Relaxed structures from a DFT study of these cases:
- a Si dangling bond (backed by three Si) with added F near the interface of Si2N2O on Si(001)
- a Si dangling bond (backed by three Si) near the interface of Si2N2O on Si(001)

They can include metastable forms and reference structures, such as a clean host or a free molecule. Learned potentials proposed many of the starting structures, and made any amorphous part.

A periodic cell (FH8N50O25Si161, net moment 1 μB), relaxed in r2SCAN:
245
Lattice="11.5491 0 0 0 11.5491 0 -0.0578 0.2343 28.0609" pbc="T T T"
O 7.36 7.475 0.105
N 11.329 0.233 0.171
N 3.501 3.337 0.358
Si 9.49 3.912 0.713
Si 6.542 11.482 0.672
Si 1.384 0.333 0.895
Si 5.104 3.698 0.913
Si 5.896 7.63 0.865
Si 1.368 7.767 0.911
Si 9.703 0.099 0.985
Si 10.479 7.808 0.992
Si 2.075 4.025 1.14
Si 1.903 9.808 2.043
Si 5.824 1.813 2.102
Si 9.624 5.867 2.076
Si 5.971 9.643 2.103
Si 9.527 2.069 2.246
Si 5.598 5.704 2.181
Si 9.761 9.675 2.253
Si 1.678 2.088 2.416
Si 1.925 5.98 2.369
Si 7.652 5.815 3.444
Si 3.907 9.758 3.375
Si 3.821 1.922 3.477
Si 7.632 1.986 3.589
Si 11.471 5.772 3.594
Si 7.794 9.618 3.575
Si 0.097 9.749 3.618
Si 11.359 2.046 3.737
Si 3.84 5.92 3.68
Si 3.852 0.055 4.875
Si 3.833 3.881 4.874
Si 7.668 3.938 4.891
Si 7.703 7.7 4.919
Si 11.527 7.759 4.912
Si 3.887 7.886 4.902
Si 7.719 11.582 4.92
Si 11.507 0.082 5.009
Si 11.476 3.949 5.053
Si 1.936 7.767 6.228
Si 1.939 0.087 6.255
Si 5.777 0.058 6.255
Si 1.928 3.892 6.28
Si 5.746 3.935 6.25
Si 9.533 3.933 6.329
Si 5.787 7.803 6.294
Si 9.616 7.774 6.319
Si 9.592 11.571 6.359
Si 5.76 2.008 7.611
Si 1.936 5.834 7.615
Si 5.735 5.843 7.635
Si 1.927 9.695 7.554
Si 1.919 1.988 7.656
Si 9.574 1.996 7.659
Si 9.582 5.84 7.679
Si 5.799 9.721 7.663
Si 9.682 9.674 7.751
Si 3.849 2.02 8.998
Si 7.655 2.005 9.016
Si 11.513 2.025 8.993
Si -0.004 5.779 8.977
Si 3.826 5.816 9.017
Si 7.649 5.833 9.027
Si 3.851 9.714 8.974
Si 7.705 9.72 9.034
Si 0.166 9.699 9.132
F 1.702 9.73 10.193
Si 11.503 7.665 10.331
Si 3.816 7.756 10.325
Si 3.825 0.121 10.36
Si 7.642 0.11 10.403
Si 11.471 0.161 10.378
Si -0.005 3.902 10.401
Si 3.81 3.903 10.415
Si 7.658 3.903 10.413
Si 7.631 7.772 10.353
Si 9.584 7.713 11.645
Si 9.578 0.126 11.739
Si 1.889 0.188 11.738
Si 1.899 7.739 11.705
Si 5.71 7.718 11.701
Si 5.712 0.131 11.766
Si 1.893 3.898 11.825
Si 5.73 3.88 11.793
Si 9.609 3.895 11.766
Si 9.62 9.658 12.938
Si 1.896 9.745 12.963
Si 5.682 9.676 12.98
Si 5.745 5.815 13.117
Si 1.928 5.864 13.123
Si 9.562 5.855 13.071
Si 9.643 1.992 13.191
Si 1.894 2.003 13.274
Si 5.716 2.009 13.256
Si 7.663 9.54 14.201
Si 3.762 9.701 14.348
Si -0.006 9.829 14.287
Si 11.493 5.986 14.392
Si 7.724 1.944 14.541
Si 3.851 5.796 14.52
Si 7.67 5.769 14.483
Si 3.788 1.998 14.72
Si 11.515 2.048 14.697
Si 7.652 11.366 15.591
Si 7.591 7.75 15.735
Si 3.775 7.803 15.722
Si -0.031 7.995 15.665
Si 7.813 3.887 15.92
Si -0.011 4.191 15.858
Si 3.798 11.45 15.912
Si 11.429 11.5 15.941
Si 3.809 4.008 16.1
Si 9.553 8.217 16.913
Si 5.843 10.695 16.902
Si 1.849 7.869 17.083
Si 5.644 8.178 17.069
Si 5.89 3.674 17.241
Si 9.361 11.118 17.172
Si 9.733 4.416 17.338
Si 1.794 4.648 17.331
Si 1.821 11.11 17.259
O 9.277 1.009 18.003
N 1.684 6.308 18.032
N 1.899 9.449 17.98
N 9.098 9.588 18.057
N 6.083 2.197 18.275
H 10.081 3.35 18.302
O 5.318 7.271 18.442
O 1.49 3.511 18.498
Si 9.763 6.579 18.472
N 1.928 0.664 18.605
N 6.309 4.697 18.637
Si 6.155 0.499 18.732
N 8.255 7.152 19.102
Si 1.725 2.208 19.422
Si 5.501 5.981 19.432
Si 8.849 1.461 19.49
Si 6.642 3.267 19.516
Si 8.297 8.848 19.484
N 11.017 7.046 19.649
N 4.856 11.215 19.61
Si 3.314 0.346 19.712
Si 1.112 6.558 19.687
Si 1.652 9.457 19.685
N 7.499 0.479 19.88
H 7.914 6.674 19.931
O 6.814 9.387 19.935
N 3.371 2.054 19.965
N 8.242 3.019 19.976
N 4.105 5.139 20.002
O 0.073 9.658 20.028
N 2.104 7.913 20.342
O 10.125 1.169 20.445
N 2.515 10.631 20.605
Si 4.116 3.414 20.666
Si 10.844 8.404 20.725
N 1.335 5.315 20.788
O 6.269 6.475 20.84
Si 5.51 10.012 20.752
N 0.807 2.488 20.941
O 5.708 3.124 20.854
N 9.225 8.788 20.95
Si 2.995 5.473 21.248
N 4.725 8.591 21.437
Si 7.494 0.337 21.596
Si 10.846 2.067 21.594
Si 8.433 3.268 21.691
O 10.046 3.496 21.792
Si 1.337 3.902 21.788
Si 3.073 8.13 21.811
N 3.054 3.878 21.88
N 6.027 11.134 21.992
H 7.693 4.441 22.134
Si 5.906 7.455 22.114
O -0.021 8.201 22.189
Si 2.417 10.779 22.279
N 8.716 10.979 22.341
N 8.037 1.772 22.495
N 3.05 6.582 22.523
Si 8.683 9.296 22.489
O 3.609 11.732 22.715
N 7.163 8.484 22.753
O 1.07 11.422 22.845
N 2.591 9.261 22.99
Si 5.129 0.323 23.219
N 10.751 1.423 23.218
Si 9.137 0.717 23.413
N 5.168 2.034 23.386
H 6.048 2.532 23.42
N 0.804 4.259 23.439
N 5.378 6.39 23.471
H 6.772 8.837 23.628
Si 11.099 8.077 23.75
Si 0.811 1.084 23.893
O 7.944 6.067 23.864
N 10.532 6.5 23.935
N 9.733 9.126 23.921
N 2.2 2.122 23.962
Si 3.772 5.974 23.996
Si 3.874 2.606 24.303
N 3.494 4.314 24.445
Si 11.316 5.103 24.424
Si 6.525 5.966 24.613
Si 2.195 9.364 24.646
Si 1.888 3.675 24.67
Si 9.208 5.945 24.82
N 5.396 11.35 24.816
N 0.878 8.221 24.851
N 8.518 11.565 24.908
N 9.869 4.353 25.012
H 1.788 10.702 24.952
H 5.207 10.404 25.121
O 6.55 4.461 25.215
Si 9.204 10.034 25.286
N 3.207 6.786 25.414
O 0.565 0.715 25.456
O 3.457 9.298 25.741
O 6.434 7.103 25.784
N 0.665 5.537 25.876
Si 1.51 6.987 25.879
N 4.125 2.074 25.972
Si 5.411 0.967 26.071
N 6.857 1.949 26.143
O 8.074 9.19 26.112
O 8.92 6.686 26.24
N 9.789 1.739 26.323
N 1.628 3.241 26.338
O 10.411 10.492 26.289
Si 8.254 0.979 26.369
Si 9.757 3.434 26.441
Si 10.975 0.48 26.546
Si 6.871 3.618 26.591
Si 7.701 7.702 26.606
Si 3.552 7.946 26.654
Si 2.939 2.436 27.146
Si 0.792 4.422 27.258
N 8.363 3.884 27.358
N 1.99 7.674 27.396
O 5.446 11.649 27.46
O 5.773 4.233 27.564
H 10.024 8.183 27.64
N 10.783 3.983 27.692
O 4.719 8.028 27.734
O 2.408 1.015 27.791
N 8.142 0.286 28.006

A periodic cell (FH8N50O25Si161, net moment 1 μB), relaxed in r2SCAN:
245
Lattice="11.5491 0 0 0 11.5491 0 -0.0578 0.2343 28.0609" pbc="T T T"
O 7.359 7.48 0.104
N 11.325 0.238 0.169
N 3.499 3.345 0.352
Si 9.491 3.919 0.713
Si 6.539 11.493 0.673
Si 1.38 0.343 0.894
Si 5.1 3.711 0.907
Si 5.894 7.638 0.862
Si 1.365 7.778 0.905
Si 9.701 0.107 0.985
Si 10.477 7.819 0.988
Si 2.073 4.035 1.132
Si 1.899 9.819 2.037
Si 5.818 1.832 2.096
Si 9.622 5.879 2.072
Si 5.963 9.653 2.096
Si 9.528 2.076 2.248
Si 5.586 5.716 2.175
Si 9.757 9.684 2.251
Si 1.672 2.103 2.409
Si 1.921 5.991 2.36
Si 7.642 5.823 3.433
Si 3.899 9.771 3.372
Si 3.811 1.939 3.475
Si 7.625 2.01 3.581
Si 11.472 5.789 3.592
Si 7.785 9.63 3.566
Si 0.093 9.761 3.614
Si 11.362 2.061 3.74
Si 3.83 5.939 3.677
Si 3.837 0.069 4.869
Si 7.69 0.055 4.895
Si 3.826 3.902 4.868
Si 7.677 3.958 4.895
Si 7.677 7.708 4.9
Si 11.533 7.778 4.912
Si 3.87 7.903 4.902
Si 11.512 0.095 5.007
Si 11.476 3.97 5.053
Si 5.745 3.937 6.235
Si 1.939 0.103 6.272
Si 5.758 0.067 6.251
Si 9.565 0.08 6.312
Si 1.925 3.923 6.281
Si 9.545 3.964 6.345
Si 1.932 7.789 6.255
Si 5.768 7.806 6.292
Si 9.595 7.754 6.279
Si 1.92 2.021 7.648
Si 5.76 2.015 7.603
Si 5.734 5.837 7.619
Si 1.915 5.862 7.641
Si 1.92 9.72 7.601
Si 9.549 9.698 7.629
Si 9.581 2.022 7.665
Si 9.605 5.877 7.716
Si 5.76 9.726 7.661
Si 11.524 9.733 8.883
Si -0.019 2.047 8.993
Si 3.849 2.02 8.989
Si 7.655 2.007 9.01
Si 3.832 5.806 9.001
Si 7.641 5.824 9.014
Si 3.824 9.713 9.013
Si 7.661 9.72 9.049
Si 0.007 5.895 9.051
Si -0.021 0.117 10.311
Si 3.856 7.738 10.316
Si 7.613 7.752 10.346
Si 3.834 0.124 10.363
Si 7.657 0.119 10.406
Si -0.006 3.947 10.397
Si 3.816 3.899 10.414
Si 7.66 3.9 10.412
Si 0 7.949 10.45
F -0.003 9.44 11.502
Si 1.912 0.141 11.713
Si 2.01 7.687 11.712
Si 5.721 7.718 11.716
Si 9.528 7.653 11.654
Si 9.613 11.635 11.715
Si 5.725 0.12 11.767
Si 1.895 3.872 11.815
Si 5.734 3.873 11.791
Si 9.613 3.867 11.762
Si 9.598 9.623 12.957
Si 1.933 9.71 12.96
Si 5.691 9.674 12.994
Si 1.943 5.826 13.127
Si 5.748 5.804 13.12
Si 9.556 5.812 13.075
Si 9.652 1.956 13.168
Si 1.893 1.969 13.251
Si 5.719 2 13.253
Si 7.652 9.529 14.222
Si 0.007 9.813 14.29
Si 11.497 5.981 14.383
Si 3.783 9.699 14.357
Si 7.733 1.926 14.527
Si 3.861 5.783 14.528
Si 7.669 5.75 14.49
Si -0.031 2.021 14.684
Si 3.789 1.979 14.709
Si 7.652 11.362 15.603
Si 7.59 7.733 15.742
Si 3.781 7.796 15.722
Si -0.024 7.985 15.67
Si 0.001 4.177 15.843
Si 7.817 3.866 15.917
Si 3.806 11.443 15.921
Si 11.439 11.48 15.944
Si 3.811 3.988 16.097
Si 9.555 8.206 16.911
Si 5.845 10.685 16.908
Si 1.854 7.857 17.083
Si 5.646 8.165 17.074
Si 5.894 3.657 17.238
Si 9.369 11.109 17.172
Si 9.742 4.404 17.325
Si 1.798 4.635 17.329
Si 1.826 11.102 17.26
O 9.286 0.999 18.005
N 1.691 6.295 18.032
N 1.905 9.44 17.979
N 9.101 9.577 18.055
N 6.086 2.186 18.276
H 10.086 3.336 18.288
O 5.316 7.262 18.446
O 1.49 3.501 18.496
Si 9.767 6.569 18.469
N 1.934 0.656 18.606
N 6.309 4.687 18.631
Si 6.161 0.49 18.734
N 8.26 7.141 19.103
Si 1.729 2.201 19.422
Si 5.504 5.97 19.432
Si 8.854 1.454 19.489
Si 6.645 3.259 19.514
Si 8.3 8.838 19.483
N 11.021 7.038 19.647
N 4.861 11.207 19.611
Si 3.319 0.339 19.712
Si 1.116 6.549 19.685
Si 1.656 9.449 19.684
N 7.504 0.472 19.882
H 7.921 6.664 19.934
O 6.817 9.379 19.933
N 3.375 2.047 19.966
N 8.246 3.012 19.973
N 4.109 5.13 20.004
O 0.077 9.651 20.024
N 2.107 7.906 20.341
O 10.129 1.163 20.447
N 2.519 10.624 20.604
Si 4.12 3.407 20.668
Si 10.848 8.397 20.722
N 1.338 5.307 20.787
O 6.272 6.466 20.841
Si 5.515 10.005 20.753
N 0.811 2.481 20.941
O 5.713 3.117 20.854
N 9.229 8.782 20.948
Si 2.998 5.466 21.249
N 4.728 8.584 21.436
Si 7.496 0.333 21.597
Si 10.849 2.062 21.594
Si 8.437 3.263 21.688
O 10.049 3.491 21.79
Si 1.34 3.896 21.787
Si 3.076 8.125 21.809
N 3.056 3.871 21.881
N 6.03 11.129 21.994
H 7.698 4.437 22.131
Si 5.909 7.449 22.112
O -0.019 8.199 22.188
Si 2.419 10.775 22.277
N 8.718 10.976 22.341
N 8.039 1.769 22.494
N 3.051 6.577 22.522
Si 8.685 9.292 22.487
N 7.165 8.481 22.749
O 3.611 11.729 22.713
O 1.072 11.419 22.843
N 2.593 9.257 22.987
Si 5.129 0.32 23.219
N 10.753 1.42 23.218
Si 9.138 0.715 23.413
N 5.169 2.032 23.384
H 6.049 2.53 23.417
N 0.804 4.256 23.438
N 5.379 6.388 23.471
H 6.771 8.838 23.621
Si 11.101 8.077 23.747
Si 0.813 1.08 23.892
O 7.945 6.069 23.864
N 10.533 6.5 23.932
N 9.734 9.125 23.92
N 2.2 2.119 23.962
Si 3.773 5.973 23.996
Si 3.874 2.606 24.301
N 3.493 4.313 24.444
Si 11.316 5.102 24.421
Si 6.526 5.966 24.612
Si 2.197 9.363 24.643
Si 1.888 3.672 24.668
Si 9.209 5.947 24.82
N 0.879 8.223 24.848
N 5.396 11.351 24.817
H 1.791 10.702 24.948
N 8.517 11.565 24.907
N 9.869 4.354 25.012
H 5.206 10.406 25.123
O 6.553 4.46 25.212
Si 9.204 10.034 25.285
N 3.207 6.785 25.413
O 0.565 0.712 25.456
O 3.46 9.299 25.735
O 6.434 7.101 25.785
N 0.663 5.541 25.874
Si 1.51 6.988 25.877
N 4.124 2.077 25.971
Si 5.41 0.97 26.07
N 6.856 1.952 26.142
O 8.072 9.191 26.109
O 8.921 6.688 26.24
N 9.789 1.741 26.32
N 1.625 3.243 26.335
O 10.409 10.492 26.289
Si 8.253 0.982 26.367
Si 9.756 3.436 26.441
Si 10.974 0.481 26.544
Si 6.871 3.621 26.591
Si 7.701 7.703 26.605
Si 3.552 7.948 26.65
Si 2.938 2.44 27.143
Si 0.791 4.426 27.254
N 8.363 3.885 27.36
N 1.99 7.68 27.392
O 5.443 11.656 27.462
O 5.774 4.246 27.561
H 10.018 8.197 27.637
N 10.782 3.986 27.691
O 4.718 8.034 27.73
O 2.406 1.021 27.791
N 8.14 0.293 28.006

A periodic cell (FH8N50O25Si161, net moment 1 μB), relaxed in r2SCAN:
245
Lattice="11.5491 0 0 0 11.5491 0 -0.0578 0.2343 28.0609" pbc="T T T"
O 7.354 7.473 0.105
N 11.317 0.23 0.171
N 3.489 3.334 0.356
Si 9.476 3.91 0.709
Si 6.531 11.481 0.671
Si 1.373 0.331 0.894
Si 5.091 3.696 0.912
Si 5.889 7.627 0.865
Si 1.357 7.765 0.909
Si 9.691 0.096 0.983
Si 10.468 7.805 0.992
Si 2.064 4.021 1.138
Si 1.89 9.805 2.042
Si 5.807 1.811 2.101
Si 9.607 5.864 2.074
Si 5.954 9.641 2.1
Si 9.509 2.065 2.244
Si 5.582 5.701 2.18
Si 9.745 9.671 2.253
Si 1.664 2.085 2.415
Si 1.912 5.976 2.367
Si 7.633 5.812 3.443
Si 3.891 9.757 3.377
Si 3.804 1.918 3.48
Si 7.612 1.984 3.589
Si 11.455 5.765 3.587
Si 7.773 9.617 3.574
Si 0.08 9.747 3.614
Si 11.341 2.048 3.731
Si 3.825 5.921 3.682
Si 3.833 0.049 4.88
Si 3.829 3.879 4.873
Si 7.669 3.935 4.891
Si 7.659 7.698 4.917
Si 11.508 7.751 4.9
Si 3.869 7.887 4.906
Si 7.676 11.579 4.92
Si 11.488 0.084 5
Si 11.473 3.945 5.051
Si 5.748 3.935 6.243
Si 1.907 7.764 6.222
Si 1.911 0.088 6.254
Si 1.926 3.891 6.279
Si 9.536 3.933 6.336
Si 5.752 7.826 6.32
Si 9.582 7.75 6.291
Si 5.739 11.587 6.282
Si 9.558 11.593 6.332
Si 1.865 9.691 7.545
Si 5.766 2.009 7.604
Si 1.941 5.833 7.612
Si 5.741 5.84 7.627
Si 1.926 1.986 7.656
Si 9.582 1.992 7.666
Si 9.588 5.84 7.686
Si 5.657 9.721 7.729
Si 9.538 9.672 7.681
Si 3.863 2.046 8.993
Si 7.658 2.006 9.015
Si 11.529 2.002 8.999
Si 0.009 5.802 8.983
Si 3.838 5.795 9.009
Si 7.651 5.835 9.027
Si 7.61 9.722 9.035
Si 11.506 9.693 8.971
Si 3.638 9.719 9.13
F 2.127 9.744 10.18
Si 0.022 7.728 10.31
Si 3.887 7.692 10.343
Si -0.005 0.093 10.355
Si 7.679 0.112 10.403
Si 3.901 0.19 10.383
Si 0.004 3.901 10.395
Si 3.818 3.906 10.42
Si 7.668 3.903 10.412
Si 7.667 7.771 10.353
Si 9.635 7.727 11.627
Si 9.632 0.113 11.719
Si 1.939 0.189 11.738
Si 1.946 7.74 11.704
Si 5.76 7.708 11.72
Si 5.768 0.146 11.787
Si 1.897 3.899 11.825
Si 5.741 3.882 11.795
Si 9.621 3.895 11.762
Si 9.645 9.659 12.938
Si 1.924 9.746 12.964
Si 5.708 9.677 12.98
Si 5.769 5.807 13.131
Si 1.925 5.865 13.124
Si 9.584 5.862 13.056
Si 9.666 1.985 13.178
Si 1.89 2.004 13.274
Si 5.74 2.018 13.27
Si 7.684 9.542 14.2
Si 3.785 9.702 14.348
Si 0.016 9.83 14.287
Si 11.497 5.986 14.4
Si 7.752 1.945 14.542
Si 3.857 5.8 14.514
Si 7.697 5.768 14.484
Si 3.795 1.996 14.714
Si -0.029 2.05 14.702
Si 7.671 11.366 15.591
Si 3.788 7.804 15.721
Si 7.61 7.75 15.733
Si -0.018 7.997 15.667
Si 7.84 3.886 15.924
Si -0.003 4.191 15.863
Si 3.812 11.449 15.912
Si 11.442 11.5 15.942
Si 3.818 4.008 16.093
Si 9.565 8.219 16.915
Si 5.858 10.694 16.898
Si 1.861 7.869 17.083
Si 5.658 8.175 17.066
Si 5.903 3.673 17.234
Si 9.373 11.119 17.174
Si 1.805 4.648 17.332
Si 1.833 11.111 17.258
Si 9.748 4.415 17.35
O 9.288 1.01 18.005
N 1.694 6.308 18.033
N 1.908 9.45 17.98
N 9.108 9.589 18.059
N 6.09 2.196 18.27
H 10.102 3.353 18.316
O 5.327 7.27 18.439
O 1.502 3.511 18.498
Si 9.772 6.581 18.473
N 1.936 0.664 18.605
N 6.314 4.696 18.633
Si 6.162 0.497 18.728
N 8.262 7.154 19.099
Si 1.732 2.208 19.422
Si 5.507 5.979 19.43
Si 8.854 1.461 19.49
Si 6.646 3.265 19.513
Si 8.303 8.849 19.483
N 4.862 11.213 19.605
Si 3.321 0.345 19.712
Si 1.118 6.559 19.686
N 11.024 7.048 19.651
Si 1.657 9.458 19.685
N 7.504 0.478 19.879
H 7.918 6.675 19.926
O 6.819 9.386 19.935
N 3.377 2.053 19.968
N 8.246 3.018 19.975
N 4.111 5.139 20.002
O 0.079 9.659 20.029
N 2.108 7.914 20.342
O 10.128 1.168 20.448
N 2.521 10.631 20.606
Si 4.121 3.413 20.667
Si 10.849 8.405 20.725
Si 5.514 10.011 20.75
N 1.339 5.314 20.785
O 6.274 6.474 20.839
N 0.81 2.488 20.94
O 5.713 3.122 20.852
N 9.23 8.788 20.949
Si 2.999 5.473 21.247
N 4.728 8.59 21.435
Si 7.495 0.337 21.595
Si 10.849 2.067 21.594
Si 8.436 3.267 21.69
O 10.048 3.496 21.791
Si 1.34 3.902 21.786
Si 3.076 8.13 21.811
N 3.057 3.878 21.879
N 6.028 11.135 21.99
H 7.697 4.441 22.133
Si 5.908 7.453 22.112
O -0.019 8.201 22.191
Si 2.418 10.779 22.279
N 8.715 10.979 22.34
N 8.038 1.772 22.494
N 3.05 6.582 22.522
Si 8.684 9.295 22.487
O 3.609 11.734 22.715
N 7.165 8.481 22.752
O 1.07 11.42 22.845
N 2.593 9.261 22.991
Si 5.128 0.322 23.218
N 10.751 1.422 23.218
Si 9.136 0.716 23.412
N 5.167 2.034 23.388
H 6.046 2.533 23.421
N 0.803 4.261 23.437
N 5.376 6.389 23.469
H 6.778 8.828 23.631
Si 11.097 8.076 23.749
Si 0.809 1.081 23.893
O 7.94 6.063 23.865
N 10.528 6.499 23.934
N 9.732 9.125 23.92
N 2.196 2.121 23.961
Si 3.77 5.974 23.996
Si 3.87 2.605 24.302
N 3.49 4.313 24.445
Si 11.312 5.101 24.422
Si 6.52 5.963 24.613
Si 2.193 9.362 24.646
Si 1.884 3.674 24.669
Si 9.205 5.943 24.82
N 0.876 8.22 24.85
N 5.391 11.348 24.815
N 8.513 11.562 24.905
N 9.866 4.351 25.01
H 1.785 10.7 24.952
H 5.2 10.401 25.118
O 6.54 4.457 25.214
Si 9.199 10.032 25.284
N 3.202 6.784 25.414
O 0.559 0.713 25.457
O 3.453 9.296 25.742
O 6.43 7.099 25.784
N 0.658 5.537 25.876
Si 1.505 6.985 25.878
N 4.117 2.07 25.972
Si 5.403 0.964 26.07
N 6.849 1.945 26.142
O 8.069 9.187 26.11
O 8.916 6.683 26.24
N 9.781 1.737 26.322
N 1.619 3.24 26.335
O 10.405 10.489 26.288
Si 8.246 0.976 26.366
Si 9.75 3.432 26.438
Si 10.968 0.477 26.545
Si 6.861 3.614 26.589
Si 7.696 7.699 26.607
Si 3.546 7.943 26.654
Si 2.929 2.432 27.143
Si 0.783 4.42 27.257
N 8.355 3.882 27.353
N 1.984 7.672 27.395
O 5.435 11.647 27.459
O 5.765 4.228 27.566
H 10.012 8.183 27.64
N 10.773 3.981 27.692
O 4.713 8.022 27.733
O 2.396 1.012 27.79
N 8.131 0.283 28.004

A periodic cell (FH8N50O25Si161, charge +1), relaxed in r2SCAN:
245
Lattice="11.5491 0 0 0 11.5491 0 -0.0578 0.2343 28.0609" pbc="T T T"
O 7.356 7.473 0.108
N 11.309 0.229 0.166
N 3.486 3.334 0.362
Si 9.479 3.912 0.707
Si 6.529 11.481 0.668
Si 1.361 0.334 0.887
Si 5.088 3.699 0.915
Si 5.89 7.627 0.864
Si 1.349 7.768 0.901
Si 9.687 0.097 0.978
Si 10.463 7.809 0.984
Si 2.057 4.027 1.13
Si 1.877 9.809 2.029
Si 5.8 1.808 2.098
Si 9.606 5.871 2.068
Si 5.949 9.643 2.092
Si 9.51 2.064 2.237
Si 5.572 5.707 2.18
Si 9.742 9.674 2.245
Si 1.635 2.093 2.394
Si 1.897 5.981 2.357
Si 3.769 1.917 3.443
Si 7.63 5.81 3.436
Si 3.877 9.758 3.357
Si 7.614 1.989 3.58
Si 11.451 5.775 3.591
Si 7.772 9.619 3.561
Si 0.075 9.748 3.61
Si 11.333 2.043 3.738
Si 3.803 5.923 3.672
Si 3.786 0.058 4.845
Si 3.794 3.866 4.832
Si 7.661 3.936 4.887
Si 7.66 7.702 4.897
Si 11.511 7.765 4.908
Si 3.83 7.895 4.887
Si 7.686 11.582 4.9
Si 11.487 0.074 5.007
Si 11.452 3.949 5.044
Si 5.714 0.099 6.192
Si 5.704 3.907 6.194
Si 1.903 0.073 6.284
Si 1.907 3.892 6.259
Si 9.525 3.94 6.344
Si 9.578 7.749 6.285
Si 1.899 7.784 6.263
Si 5.731 7.802 6.26
Si 9.56 11.59 6.341
Si 1.912 1.996 7.642
Si 5.747 2.011 7.595
Si 1.906 5.825 7.602
Si 5.649 5.81 7.551
Si 1.86 9.697 7.645
Si 5.665 9.765 7.563
Si 9.573 1.994 7.667
Si 9.561 5.857 7.694
Si 9.545 9.658 7.69
Si 7.549 5.76 8.927
Si 7.538 9.798 8.939
Si 3.838 2.025 8.983
Si 7.649 2.002 9.008
Si 11.526 1.997 8.992
Si -0.007 5.795 8.999
Si 3.795 5.807 9.001
Si 3.799 9.731 9.001
Si 11.508 9.687 9.04
Si 7.223 7.769 10.046
Si 0.195 7.715 10.335
Si 3.864 7.759 10.298
Si -0.006 0.096 10.367
Si 3.834 0.133 10.36
Si 7.644 0.112 10.41
Si 0.005 3.89 10.402
Si 3.814 3.901 10.413
Si 7.644 3.9 10.414
F 8.833 7.833 10.733
Si 9.625 0.098 11.717
Si 1.924 0.171 11.729
Si 9.619 3.887 11.749
Si 2.043 7.764 11.734
Si 5.721 0.138 11.773
Si 1.904 3.896 11.823
Si 5.728 3.871 11.794
Si 5.691 7.723 11.756
Si 10.092 7.726 11.944
Si 5.726 9.696 12.994
Si 9.701 9.716 13.048
Si 1.954 9.759 12.971
Si 5.774 5.792 13.129
Si 9.624 5.795 13.131
Si 1.971 5.862 13.132
Si 9.658 1.977 13.177
Si 1.904 1.999 13.274
Si 5.726 2.01 13.269
Si 7.694 9.527 14.22
Si 0.081 9.859 14.349
Si 0.011 5.984 14.437
Si 3.813 9.707 14.363
Si 7.744 1.936 14.535
Si 3.887 5.797 14.537
Si 7.697 5.778 14.5
Si -0.019 2.045 14.696
Si 3.802 1.988 14.725
Si 7.683 11.364 15.601
Si 3.802 7.806 15.735
Si 0.009 8.003 15.695
Si 7.619 7.749 15.759
Si 7.841 3.88 15.922
Si 0.036 4.177 15.883
Si 3.825 11.449 15.932
Si 11.472 11.526 15.987
Si 3.83 4.001 16.107
Si 9.581 8.225 16.925
Si 5.872 10.694 16.913
Si 1.882 7.869 17.105
Si 5.668 8.181 17.084
Si 5.915 3.67 17.246
Si 9.386 11.124 17.183
Si 9.759 4.419 17.338
Si 1.857 11.115 17.283
Si 1.83 4.645 17.356
O 9.291 1.016 18.005
N 1.712 6.307 18.044
N 1.929 9.451 17.991
N 9.12 9.593 18.061
N 6.101 2.197 18.275
H 10.102 3.345 18.293
O 5.332 7.267 18.443
O 1.524 3.507 18.512
Si 9.787 6.582 18.479
N 1.957 0.665 18.622
N 6.325 4.698 18.635
Si 6.174 0.5 18.741
N 8.273 7.157 19.091
Si 1.751 2.206 19.444
Si 5.515 5.978 19.44
Si 8.866 1.463 19.497
Si 6.661 3.269 19.521
Si 8.313 8.85 19.49
N 4.875 11.207 19.606
Si 3.338 0.344 19.732
Si 1.129 6.558 19.699
N 11.035 7.048 19.654
Si 1.669 9.458 19.698
N 7.515 0.481 19.883
H 7.92 6.675 19.914
O 6.828 9.386 19.931
N 3.397 2.051 19.985
N 8.261 3.022 19.975
N 4.121 5.137 20.01
O 0.088 9.658 20.026
N 2.117 7.913 20.35
O 10.144 1.167 20.445
N 2.534 10.629 20.616
Si 4.136 3.413 20.684
Si 10.859 8.408 20.731
N 1.349 5.31 20.79
O 6.29 6.475 20.84
Si 5.525 10.007 20.758
N 0.824 2.484 20.949
O 5.731 3.127 20.86
N 9.238 8.787 20.951
Si 3.008 5.473 21.255
N 4.737 8.586 21.437
Si 7.503 0.339 21.601
Si 10.86 2.063 21.599
Si 8.45 3.27 21.695
O 10.063 3.494 21.791
Si 1.349 3.9 21.797
Si 3.086 8.131 21.821
N 3.067 3.879 21.889
N 6.035 11.137 21.993
H 7.712 4.445 22.135
Si 5.917 7.45 22.119
O -0.01 8.206 22.194
Si 2.428 10.779 22.29
N 8.725 10.979 22.34
N 8.049 1.773 22.494
N 3.054 6.583 22.528
Si 8.69 9.296 22.491
O 3.617 0.192 22.713
N 7.17 8.485 22.751
O 1.076 11.419 22.849
N 2.607 9.263 23
Si 5.135 0.327 23.222
N 10.758 1.421 23.221
Si 9.144 0.716 23.415
N 5.174 2.038 23.391
H 6.053 2.536 23.438
N 0.807 4.26 23.439
N 5.381 6.387 23.471
H 6.777 8.843 23.624
Si 11.102 8.078 23.753
Si 0.816 1.081 23.898
O 7.942 6.066 23.867
N 10.531 6.501 23.932
N 9.735 9.125 23.922
N 2.2 2.122 23.963
Si 3.774 5.973 24.002
Si 3.874 2.607 24.306
Si 11.313 5.102 24.42
N 3.493 4.314 24.452
Si 6.524 5.962 24.617
Si 1.887 3.675 24.673
Si 2.197 9.365 24.654
Si 9.208 5.947 24.821
N 5.394 11.348 24.817
N 0.88 8.223 24.852
N 8.513 11.562 24.904
N 9.867 4.353 25.009
H 1.789 10.703 24.957
H 5.2 10.402 25.12
O 6.542 4.456 25.218
Si 9.198 10.031 25.285
N 3.206 6.787 25.416
O 0.562 0.713 25.46
O 6.429 7.096 25.79
O 3.455 9.3 25.751
N 0.662 5.537 25.873
Si 1.508 6.985 25.877
N 4.117 2.072 25.976
Si 5.401 0.963 26.073
N 6.847 1.945 26.146
O 8.067 9.187 26.11
O 8.918 6.685 26.242
N 9.779 1.738 26.32
N 1.619 3.238 26.337
O 10.404 10.488 26.287
Si 8.244 0.977 26.364
Si 9.749 3.433 26.437
Si 10.964 0.477 26.54
Si 6.86 3.615 26.593
Si 7.697 7.699 26.608
Si 3.547 7.944 26.657
Si 2.928 2.431 27.146
Si 0.782 4.422 27.251
N 8.355 3.882 27.357
N 1.983 7.671 27.396
O 5.43 11.645 27.462
O 5.768 4.233 27.573
H 10.003 8.192 27.635
N 10.773 3.983 27.69
O 4.711 8.022 27.739
O 2.395 1.012 27.793
N 8.128 0.282 28.002
